Relaxed structures from a DFT study of anatase TiO2 with 1 Sn for Ti in 8 formula units; (101) film at -2% biaxial strain

They can include metastable forms, forms that only their symmetry keeps from distorting, and reference structures, such as a clean host or a free molecule. Many lattices were held, and may come from another functional. Learned potentials proposed many of the starting structures, and made any amorphous part.

A crystal, started in the anatase structure (SnTi7O16), relaxed in PBEsol while clamped as a (101) film:
{"group": "Cm", "cell": {"a": 7.658, "b": 7.423, "c": 9.674, "beta": 92.43}, "sites": [["O", "2a", 0.0022, 0, 0.7137], ["O", "2a", 0.0028, 0.5, 0.7089], ["O", "2a", 0.0092, 0, 0.2853], ["O", "2a", 0.0134, 0.5, 0.2872], ["O", "2a", 0.2372, 0.5, 0.5507], ["O", "2a", 0.2397, 0.5, 0.9588], ["O", "2a", 0.2409, 0, 0.9584], ["O", "2a", 0.2516, 0, 0.5507], ["O", "4b", 0.2542, 0.2486, 0.2021], ["O", "4b", 0.2584, 0.2499, 0.7963], ["O", "4b", 0.4876, 0.241, 0.4464], ["O", "4b", 0.4962, 0.2499, 0.0391], ["Sn", "2a", 0.4914, 0.5, 0.5003], ["Ti", "2a", 0.2552, 0.5, 0.7539], ["Ti", "2a", 0.2599, 0, 0.7529], ["Ti", "2a", 0.4927, 0, 0.5039], ["Ti", "4b", 0.0086, 0.2536, 0.2394], ["Ti", "4b", 0.2422, 0.2496, 0.0021]]}

A crystal, started in the anatase structure (SnTi7O16), relaxed in r2SCAN+rVV10 while clamped as a (101) film:
{"group": "Cm", "cell": {"a": 7.667, "b": 7.433, "c": 9.621, "beta": 92.37}, "sites": [["O", "2a", 0.0018, 0, 0.7143], ["O", "2a", 0.0024, 0.5, 0.7095], ["O", "2a", 0.0084, 0, 0.2849], ["O", "2a", 0.012, 0.5, 0.2867], ["O", "2a", 0.2378, 0.5, 0.549], ["O", "2a", 0.2416, 0.5, 0.9593], ["O", "2a", 0.2435, 0, 0.9591], ["O", "2a", 0.251, 0, 0.549], ["O", "4b", 0.2541, 0.2488, 0.2031], ["O", "4b", 0.2563, 0.2498, 0.7949], ["O", "4b", 0.4889, 0.2418, 0.4483], ["O", "4b", 0.4966, 0.2501, 0.0387], ["Sn", "2a", 0.4915, 0.5, 0.5004], ["Ti", "2a", 0.2554, 0.5, 0.7533], ["Ti", "2a", 0.2598, 0, 0.7523], ["Ti", "2a", 0.4927, 0, 0.5036], ["Ti", "4b", 0.0083, 0.2534, 0.2401], ["Ti", "4b", 0.2422, 0.2496, 0.0019]]}

A crystal, started in the anatase structure (SnTi7O16), relaxed in LDA while clamped as a (101) film:
{"group": "Cm", "cell": {"a": 7.592, "b": 7.366, "c": 9.602, "beta": 92.58}, "sites": [["O", "2a", 0.0026, 0, 0.714], ["O", "2a", 0.003, 0.5, 0.709], ["O", "2a", 0.0103, 0, 0.285], ["O", "2a", 0.015, 0.5, 0.288], ["O", "2a", 0.2367, 0.5, 0.5506], ["O", "2a", 0.2384, 0.5, 0.9589], ["O", "2a", 0.2391, 0, 0.9583], ["O", "2a", 0.2511, 0, 0.5504], ["O", "4b", 0.2548, 0.2484, 0.2023], ["O", "4b", 0.26, 0.2499, 0.7964], ["O", "4b", 0.4863, 0.2413, 0.4461], ["O", "4b", 0.4961, 0.2495, 0.0388], ["Sn", "2a", 0.4907, 0.5, 0.5003], ["Ti", "2a", 0.2545, 0.5, 0.754], ["Ti", "2a", 0.2594, 0, 0.7531], ["Ti", "2a", 0.492, 0, 0.5034], ["Ti", "4b", 0.0092, 0.2535, 0.2395], ["Ti", "4b", 0.2426, 0.2496, 0.002]]}
